Relaxed point defects in BaCu2O2 (I41/amd)

Each is one defect in a periodic cell, named by the atoms that it adds and removes. Nearby atoms may have rearranged, and its site needn't be the most stable one. Unless it was free, the lattice is the bulk crystal's, which may come from another functional.

N in place of one O atom (Ba10Cu20NO19, charge +1, atomic moments summing to 1.8 μB), loosely relaxed in r2SCAN:
50
Lattice="0 0 10.0344 -8.5935 -2.8645 5.0172 2.8645 -8.5935 5.0172" pbc="T T T"
Ba -0.011 -1.467 1.25
Ba -2.879 -1.455 3.754
O -0.02 -1.444 3.879
Cu 0.003 -5.715 4.989
Cu -5.731 -2.853 5.034
Cu 0.007 -2.871 5.01
Cu -0.002 -0.01 5.002
O 0.027 -4.302 6.141
O -5.713 -4.289 6.157
Ba -2.855 -4.293 6.261
O -2.875 -7.132 6.398
O -2.844 -1.413 6.386
Cu -4.311 -7.144 7.519
Cu -1.418 -1.417 7.519
Cu -1.481 -7.154 7.57
Cu 1.439 -7.165 7.559
Cu -4.242 -1.437 7.557
O 0.01 -1.432 8.65
O -5.736 -7.173 8.656
O -0.02 -7.175 8.65
Ba -5.721 -4.313 8.784
Ba -0.009 -4.28 8.77
O -2.879 -10.024 8.908
O -2.879 -4.293 8.899
Cu -2.848 -8.585 10.027
Cu -2.849 -5.729 10.024
Cu -2.875 -2.857 10.025
O -2.839 -7.157 11.162
O -2.854 -1.426 11.155
Ba 0.001 -7.158 11.283
Ba -5.727 -7.119 11.289
O -5.727 -4.276 11.405
O 0.002 -4.29 11.409
N -5.724 -10.032 11.523
Cu -7.161 -4.286 12.528
Cu -4.288 -4.295 12.52
Cu -1.429 -4.312 12.541
Cu 1.429 -4.304 12.543
Cu -4.278 -10.038 12.555
O -2.833 -10.044 13.668
O -2.868 -4.319 13.66
Ba -2.859 -7.15 13.805
O -5.758 -7.152 13.936
O -0.016 -7.158 13.908
Cu -0.004 -8.609 15.015
Cu -5.74 -8.588 15.059
Cu -5.735 -5.73 15.075
O -5.707 -10.037 16.163
Ba -2.86 -10.009 16.305
Ba -5.73 -10.016 18.792

N in place of one O atom (Ba10Cu20NO19, atomic moments summing to 0.8 μB), loosely relaxed in r2SCAN:
50
Lattice="0 0 10.0344 -8.5935 -2.8645 5.0172 2.8645 -8.5935 5.0172" pbc="T T T"
Ba -0.016 -1.456 1.255
Ba -2.881 -1.454 3.758
O -0.024 -1.449 3.881
Cu 0 -5.716 4.995
Cu -5.733 -2.851 5.042
Cu 0.001 -2.876 5.014
Cu -0.005 -0.021 5.019
O -5.718 -4.287 6.169
O 0.016 -4.304 6.152
Ba -2.862 -4.293 6.282
O -2.866 -7.13 6.399
O -2.855 -1.411 6.388
Cu -4.303 -7.146 7.525
Cu -4.267 -1.431 7.545
Cu -1.426 -1.421 7.522
Cu -1.456 -7.156 7.557
Cu 1.456 -7.164 7.568
O -5.737 -7.172 8.656
O -0.01 -7.187 8.664
O 0.001 -1.447 8.659
Ba -5.728 -4.314 8.792
Ba -0.017 -4.281 8.781
O -2.877 -10.026 8.908
O -2.885 -4.293 8.902
Cu -2.851 -8.587 10.033
Cu -2.86 -5.724 10.036
Cu -2.877 -2.86 10.032
O -2.837 -7.156 11.171
O -2.855 -1.429 11.166
Ba -0.001 -7.157 11.294
Ba -5.724 -7.132 11.279
O -5.73 -4.265 11.411
O -0.006 -4.282 11.409
N -5.725 -9.963 11.492
Cu -7.174 -4.29 12.525
Cu -4.287 -4.295 12.524
Cu -1.436 -4.311 12.545
Cu 1.424 -4.298 12.542
Cu -4.297 -10.034 12.561
O -2.847 -10.051 13.679
O -2.871 -4.322 13.675
Ba -2.87 -7.155 13.806
O -0.026 -7.16 13.911
O -5.764 -7.14 13.929
Cu -0.002 -8.607 15.027
Cu -5.742 -8.578 15.057
Cu -5.742 -5.721 15.076
O -5.711 -10.028 16.161
Ba -2.863 -10.009 16.316
Ba -5.734 -10.026 18.779

N in place of one O atom (Ba24Cu48NO47, charge -1), relaxed in r2SCAN:
120
Lattice="-5.729 5.729 -10.0344 -8.5935 -8.5935 -5.0172 -8.5935 8.5935 5.0172" pbc="T T T"
N -14.329 -1.427 -13.679
Cu -15.732 -1.422 -12.53
Cu -12.931 -1.437 -12.525
O -11.439 -1.441 -11.386
Ba -17.156 1.411 -11.296
Ba -11.492 1.397 -11.301
O -14.327 1.482 -11.14
Cu -14.31 -0.001 -10.061
Cu -8.607 -0.005 -10.014
Cu -8.616 2.841 -10.032
Cu -20.029 2.872 -10.045
Cu -14.324 2.907 -10.008
Cu -8.618 5.721 -10.013
Cu -20.04 5.753 -9.994
O -14.307 -1.436 -8.917
O -8.594 -1.434 -8.877
O -20.013 4.288 -8.896
O -14.316 4.34 -8.876
O -8.625 4.268 -8.898
Ba -11.466 -1.432 -8.781
Ba -17.19 4.302 -8.784
Ba -11.454 4.293 -8.78
Ba -5.733 4.335 -8.766
O -11.455 -4.3 -8.657
O -17.176 1.449 -8.651
O -11.455 1.441 -8.659
O -17.177 7.176 -8.654
O -11.463 7.17 -8.658
Cu -10.021 -4.285 -7.525
Cu -18.611 1.447 -7.519
Cu -15.74 1.448 -7.519
Cu -12.884 1.442 -7.522
Cu -10.031 1.442 -7.514
Cu -7.172 1.412 -7.523
Cu -18.616 7.165 -7.52
Cu -15.75 7.179 -7.513
Cu -12.889 7.172 -7.52
Cu -10.04 7.168 -7.508
O -8.588 -4.271 -6.397
O -14.311 1.432 -6.381
O -8.599 1.432 -6.382
O -14.317 7.168 -6.381
O -8.621 7.165 -6.364
Ba -14.323 -1.436 -6.281
Ba -20.081 4.327 -6.281
Ba -14.318 4.303 -6.26
Ba -8.564 4.332 -6.285
Ba -8.605 -1.445 -6.249
O -17.186 4.324 -6.163
O -17.201 10.005 -6.15
Ba -14.323 10.043 -6.243
O -11.46 10.03 -6.156
O -11.479 -1.433 -6.138
O -5.736 4.242 -6.125
O -11.462 4.308 -6.144
Cu -17.174 2.875 -5.054
Cu -11.482 -2.865 -5.001
Cu -17.172 0.003 -5.039
Cu -11.478 0.002 -5.004
Cu -5.731 -0.022 -5.012
Cu -5.729 2.816 -4.997
Cu -11.459 2.877 -5.007
Cu -17.187 5.743 -5.013
Cu -11.449 5.745 -5.014
Cu -5.724 5.708 -5.023
Cu -11.45 8.609 -5.006
O -11.492 -4.299 -3.879
O -5.693 -4.276 -3.885
O -17.173 1.444 -3.922
O -11.464 1.441 -3.877
O -5.719 1.392 -3.858
O -11.444 7.174 -3.874
Ba -8.598 -4.333 -3.755
Ba -2.839 1.44 -3.75
Ba -8.599 1.454 -3.758
Ba -14.324 7.16 -3.76
Ba -8.574 7.174 -3.763
O -14.318 -1.419 -3.65
Ba -14.344 1.438 -3.744
O -8.592 4.314 -3.652
O -8.592 -1.356 -3.637
O -14.306 4.299 -3.634
O -14.326 9.97 -3.631
Cu -15.752 -1.432 -2.516
Cu -12.881 -1.433 -2.518
Cu -10.02 -1.409 -2.505
Cu -7.172 -1.414 -2.493
Cu -4.307 -1.447 -2.509
Cu -15.742 4.312 -2.504
Cu -12.869 4.309 -2.503
Cu -10.013 4.315 -2.506
Cu -7.161 4.295 -2.518
Cu -4.301 4.287 -2.512
Cu -12.889 10.01 -2.506
O -5.735 -1.456 -1.367
O -11.454 -1.44 -1.376
O -11.439 4.309 -1.367
O -5.735 4.292 -1.377
O -11.455 10.027 -1.371
Ba -11.468 1.437 -1.251
Ba -11.451 7.17 -1.254
Ba -17.194 1.435 -1.224
Ba -5.724 1.426 -1.247
O -14.329 7.159 -1.15
O -14.294 1.436 -1.127
O -2.91 1.416 -1.13
O -8.605 1.46 -1.129
O -8.594 7.148 -1.133
Cu -8.593 0.039 0.02
Cu -2.89 2.845 0.017
Cu -14.306 2.877 0.002
Cu -8.595 2.889 0.009
Cu -14.309 5.737 -0.009
Cu -8.596 5.736 0.025
O -8.588 4.307 1.16
Ba -11.465 4.299 1.261
Ba -5.726 4.297 1.252
O -11.464 7.169 1.374
Cu -10.026 7.154 2.501
O -8.593 7.138 3.632
